Relaxed crystal structures

Ag3BiCl6 (R-3), relaxed in r2SCAN+rVV10:
{"group": "R-3", "cell": {"a": 6.812, "c": 18.962}, "sites": [["Ag", "3a", 0, 0, 0], ["Ag", "6c", 0, 0, 0.3102], ["Bi", "3b", 0, 0, 0.5], ["Cl", "18f", 0.0071, 0.3565, 0.2533]]}

Cs3BiCl6 (P21/c), relaxed in r2SCAN+rVV10:
{"group": "P2_1/n", "cell": {"a": 7.737, "b": 8.621, "c": 11.361, "beta": 92.14}, "sites": [["Bi", "2a", 0, 0, 0], ["Cs", "2d", 0, 0, 0.5], ["Cs", "4e", 0.5351, 0.919, 0.2492], ["Cl", "4e", 0.1173, 0.0477, 0.2244], ["Cl", "4e", 0.7087, 0.1625, 0.045], ["Cl", "4e", 0.1527, 0.2705, 0.9348]]}

Cs3InCl6 (P21/c), relaxed in r2SCAN+rVV10:
{"group": "P2_1/n", "cell": {"a": 7.584, "b": 8.319, "c": 11.277, "beta": 90.46}, "sites": [["In", "2a", 0, 0, 0], ["Cs", "2d", 0, 0, 0.5], ["Cs", "4e", 0.5285, 0.9268, 0.2533], ["Cl", "4e", 0.0859, 0.0276, 0.2154], ["Cl", "4e", 0.7196, 0.1559, 0.0372], ["Cl", "4e", 0.1532, 0.2635, 0.9518]]}

Cs3TlCl6 (R-3c), relaxed in r2SCAN+rVV10:
{"group": "R-3c", "cell": {"a": 12.75, "c": 16}, "sites": [["Tl", "6b", 0, 0, 0], ["Cs", "18e", 0.3578, 0, 0.25], ["Cl", "36f", 0.1745, 0.016, 0.0947]]}

Fr3AlCl6 (R-3c), relaxed in r2SCAN+rVV10:
{"group": "R-3c", "cell": {"a": 12.487, "c": 16.313}, "sites": [["Al", "6b", 0, 0, 0], ["Fr", "18e", 0.3369, 0, 0.25], ["Cl", "36f", 0.1547, 0.0034, 0.0838]]}

Fr3AlCl6 (P21/c), relaxed in r2SCAN+rVV10:
{"group": "P2_1/n", "cell": {"a": 8.191, "b": 7.55, "c": 11.107, "beta": 92.49}, "sites": [["Al", "2a", 0, 0, 0], ["Fr", "2d", 0, 0, 0.5], ["Fr", "4e", 0.4954, 0.9776, 0.2495], ["Cl", "4e", 0.0622, -0.0267, 0.2062], ["Cl", "4e", 0.7736, 0.176, 0.0409], ["Cl", "4e", 0.164, 0.2514, 0.9923]]}

Fr3AlCl6 (C2/m), relaxed in r2SCAN+rVV10:
{"group": "C2/m", "cell": {"a": 13.735, "b": 7.336, "c": 13.479, "beta": 99.49}, "sites": [["Fr", "4i", 0.028, 0, 0.325], ["Fr", "4i", 0.2732, 0, 0.6893], ["Fr", "4i", 0.3465, 0, 0.0878], ["Al", "2a", 0, 0, 0], ["Al", "2d", 0, 0.5, 0.5], ["Cl", "4i", 0.1307, 0, 0.9027], ["Cl", "4i", 0.4874, 0, 0.3242], ["Cl", "8j", 0.0837, 0.2244, 0.1045], ["Cl", "8j", 0.1233, 0.2782, 0.5169]]}

Fr3AlCl6 (P21/c), relaxed in r2SCAN+rVV10:
{"group": "P2_1/c", "cell": {"a": 8.194, "b": 7.544, "c": 13.45, "beta": 124.4}, "sites": [["Fr", "2a", 0, 0, 0], ["Fr", "4e", 0.2543, 0.0223, 0.749], ["Al", "2d", 0.5, 0, 0.5], ["Cl", "4e", 0.2325, 0.1737, 0.4605], ["Cl", "4e", 0.3323, 0.7469, 0.4945], ["Cl", "4e", 0.3552, 0.5275, 0.7934]]}

Fr3AlCl6 (P21/m), relaxed in r2SCAN+rVV10:
{"group": "P2_1/m", "cell": {"a": 8.433, "b": 7.399, "c": 11.158, "beta": 99.76}, "sites": [["Fr", "2e", 0.1839, 0.25, 0.2184], ["Fr", "2e", 0.688, 0.25, 0.0467], ["Fr", "2e", 0.7318, 0.25, 0.5131], ["Al", "2e", 0.29, 0.25, 0.7246], ["Cl", "2e", 0.2754, 0.25, 0.9348], ["Cl", "2e", 0.3065, 0.25, 0.5196], ["Cl", "4f", 0.0951, 0.0259, 0.6952], ["Cl", "4f", 0.494, 0.0289, 0.7592]]}

Fr3InCl6 (R-3c), relaxed in r2SCAN+rVV10:
{"group": "R-3c", "cell": {"a": 12.814, "c": 16.4}, "sites": [["In", "6b", 0, 0, 0], ["Fr", "18e", 0.3483, 0, 0.25], ["Cl", "36f", 0.1661, 0.0099, 0.09]]}

Tl3BiCl6 (P21/c), relaxed in r2SCAN+rVV10:
{"group": "P2_1/n", "cell": {"a": 7.056, "b": 8.337, "c": 10.58, "beta": 94.96}, "sites": [["Bi", "2a", 0, 0, 0], ["Tl", "2d", 0, 0, 0.5], ["Tl", "4e", 0.5494, 0.9073, 0.2472], ["Cl", "4e", 0.1524, 0.0656, 0.2386], ["Cl", "4e", 0.6761, 0.1578, 0.047], ["Cl", "4e", 0.142, 0.2837, 0.9245]]}

Fr3AlCl6 (C2/c), relaxed in r2SCAN+rVV10:
{"group": "C2/c", "cell": {"a": 26.566, "b": 7.911, "c": 12.652, "beta": 100.52}, "sites": [["Al", "4c", 0.25, 0.25, 0], ["Al", "4e", 0, 0.2274, 0.25], ["Fr", "8f", 0.0524, 0.7497, 0.4332], ["Fr", "8f", 0.1638, 0.1965, 0.3023], ["Fr", "8f", 0.3488, 0.1848, 0.356], ["Cl", "8f", 0.2508, 0.3754, 0.1668], ["Cl", "8f", 0.1924, 0.0464, 0.041], ["Cl", "8f", 0.3208, 0.082, 0.0737], ["Cl", "8f", 0.0526, 0.2284, 0.419], ["Cl", "8f", 0.0506, 0.4405, 0.1922], ["Cl", "8f", 0.0504, 0.0135, 0.1896]]}

Fr3AlCl6 (Pbcm), relaxed in r2SCAN+rVV10:
{"group": "Pbcm", "cell": {"a": 7.931, "b": 12.649, "c": 25.966}, "sites": [["Al", "4c", 0.2238, 0.25, 0], ["Al", "4d", 0.2613, 0.9155, 0.25], ["Fr", "8e", 0.7431, 0.4127, 0.0535], ["Fr", "8e", 0.183, 0.2424, 0.1643], ["Fr", "8e", 0.3075, 0.5896, 0.1506], ["Cl", "4d", 0.3941, 0.0799, 0.25], ["Cl", "4d", 0.1455, 0.7456, 0.25], ["Cl", "8e", 0.0713, 0.9706, 0.1859], ["Cl", "8e", 0.4433, 0.8615, 0.1839], ["Cl", "8e", 0.2255, 0.3993, 0.0526], ["Cl", "8e", 0.4361, 0.1737, 0.0515], ["Cl", "8e", 0.0099, 0.17, 0.0502]]}

Fr3AlCl6 (P42/m), relaxed in r2SCAN+rVV10:
{"group": "P4_2/m", "cell": {"a": 9.105, "c": 7.605}, "sites": [["Al", "2c", 0, 0.5, 0], ["Fr", "2a", 0, 0, 0], ["Fr", "4j", 0.2433, 0.5862, 0.5], ["Cl", "4j", 0.2383, 0.5891, 0], ["Cl", "8k", 0.0634, 0.3277, 0.2207]]}
